Relaxed structures: I-42d CuGaS2(110) on Cc Ga2Se3(010)

1 cell of CuGaS2(110) on 1 of Ga2Se3(010), with [1-1-1] along [001]; the film is strained by +3.8% and +3.4% in the plane and −2.5% along its normal. The learned potential PET-MAD placed the film on the substrate, for up to three pairs of terminations. DFT then relaxed up to 6 Å on each side of the interface, with the rest of the substrate held and the rest of the film rigid, and the same atoms of each slab alone.

The interface (12 Cu, 28 Ga, 24 S and 24 Se atoms), relaxed in r2SCAN+rVV10:
88
Lattice="6.6577 0 0 -2.1419 6.3271 0 0 0 57.6" pbc="T T F"
Se 2.2 5.337 6.912
Se 0.116 2.292 7.064
Ga 6.29 0.073 7.52
Se 3.291 2.235 8.897
Ga 5.602 2.98 9
Ga 1.281 6.078 8.98
Se -1.085 5.409 9.185
Ga 2.27 3.164 10.923
Se 0.042 2.112 11.014
Se 2.345 5.493 10.996
Se 3.365 2.11 12.857
Ga 5.58 3.166 12.921
Se -0.95 5.497 12.877
Se 2.21 5.426 14.739
Ga 4.553 6.135 14.814
Ga 2.296 2.971 14.886
Se -0.048 2.263 14.961
Ga 3.322 0.002 16.779
Se 3.45 2.333 16.823
Se -1.035 5.274 16.843
Se 0.121 2.333 18.71
Se 2.294 5.274 18.69
Ga 6.651 0.002 18.754
Se 3.281 2.263 20.572
Ga 5.624 2.971 20.647
Ga 1.225 6.135 20.719
Se -1.119 5.426 20.794
Ga 2.251 3.166 22.612
Se 0.036 2.11 22.676
Se 2.379 5.497 22.656
Se 3.368 2.12 24.53
Se -0.938 5.501 24.535
Ga -1.071 3.174 24.586
Se 2.233 5.452 26.415
Ga 2.281 3.006 26.539
Ga -2.068 6.132 26.488
Se -0.044 2.267 26.623
Se 3.481 2.338 28.468
Se -1.019 5.304 28.518
Ga 1.226 6.284 28.507
S -0.014 2.253 30.313
Cu 2.132 3.074 30.371
S 2.272 5.42 30.351
Ga 4.43 6.311 30.424
Ga 5.549 3.06 32.148
S 3.348 2.269 32.164
S -1.06 5.405 32.18
Cu 1.114 6.263 32.172
S 0.017 2.274 34.005
Ga 2.205 3.078 33.999
S 2.269 5.416 33.99
Cu 4.45 6.266 33.997
S 3.338 2.256 35.831
Cu 5.52 3.099 35.825
S -1.05 5.438 35.818
Ga 1.141 6.246 35.827
S 0.008 2.257 37.649
Cu 2.19 3.095 37.65
S 2.278 5.436 37.662
Ga 4.47 6.245 37.655
S 3.349 2.275 39.476
Ga 5.541 3.082 39.484
S -1.061 5.42 39.489
Cu 1.12 6.263 39.483
S 0.021 2.273 41.32
Ga 2.212 3.082 41.312
S 2.266 5.421 41.307
Cu 4.448 6.259 41.308
S 3.338 2.256 43.147
Cu 5.52 3.099 43.141
S -1.05 5.438 43.133
Ga 1.141 6.246 43.142
S 0.008 2.257 44.964
Cu 2.19 3.095 44.966
S 2.278 5.436 44.978
Ga 4.47 6.245 44.97
S 3.342 2.283 46.779
Ga 5.54 3.061 46.807
S -1.046 5.403 46.795
Cu 1.127 6.278 46.852
S 0.048 2.237 48.624
Ga 2.2 3.126 48.626
S 2.355 5.44 48.648
Cu -1.995 6.188 48.751
Ga 2.863 0.076 49.896
Cu 5.262 3.364 49.942
S 3.306 2.251 50.414
S -1.065 5.439 50.694

The strained slab of I-42d CuGaS2(110) alone (12 Cu, 12 Ga and 24 S atoms), relaxed in r2SCAN+rVV10:
48
Lattice="6.6577 0 0 -2.1419 6.3271 0 0 0 33.6" pbc="T T F"
S 2.274 5.436 6.511
S -0.001 2.252 6.772
Cu 1.959 3.359 7.235
Ga 6.213 0.072 7.298
Cu 1.34 6.22 8.435
S -0.954 5.44 8.55
S 3.392 2.247 8.58
Ga 5.551 3.124 8.562
Cu 4.492 6.271 10.348
S 0.026 2.285 10.416
Ga 2.221 3.068 10.401
S 2.295 5.407 10.402
S 3.353 2.26 12.235
Cu 5.534 3.103 12.228
S -1.036 5.442 12.221
Ga 1.156 6.25 12.23
S 0.022 2.261 14.052
Cu 2.204 3.099 14.053
S 2.293 5.44 14.066
Ga 4.484 6.249 14.058
S 3.364 2.279 15.879
Ga 5.556 3.086 15.887
S -1.047 5.424 15.892
Cu 1.134 6.267 15.886
S 0.035 2.277 17.723
Ga 2.226 3.086 17.716
S 2.28 5.425 17.71
Cu 4.462 6.263 17.711
Cu 5.534 3.103 19.544
S -1.036 5.442 19.537
Ga 1.156 6.25 19.545
S 3.353 2.26 19.55
S 0.022 2.261 21.367
Cu 2.204 3.099 21.369
S 2.293 5.44 21.381
Ga 4.484 6.249 21.373
S 3.356 2.287 23.183
Ga 5.554 3.065 23.211
S -1.032 5.407 23.198
Cu 1.141 6.282 23.255
S 0.062 2.241 25.027
Ga 2.214 3.13 25.029
S 2.369 5.444 25.051
Cu -1.981 6.191 25.154
Ga 2.877 0.08 26.299
Cu 5.276 3.368 26.345
S 3.32 2.255 26.817
S -1.05 5.444 27.097
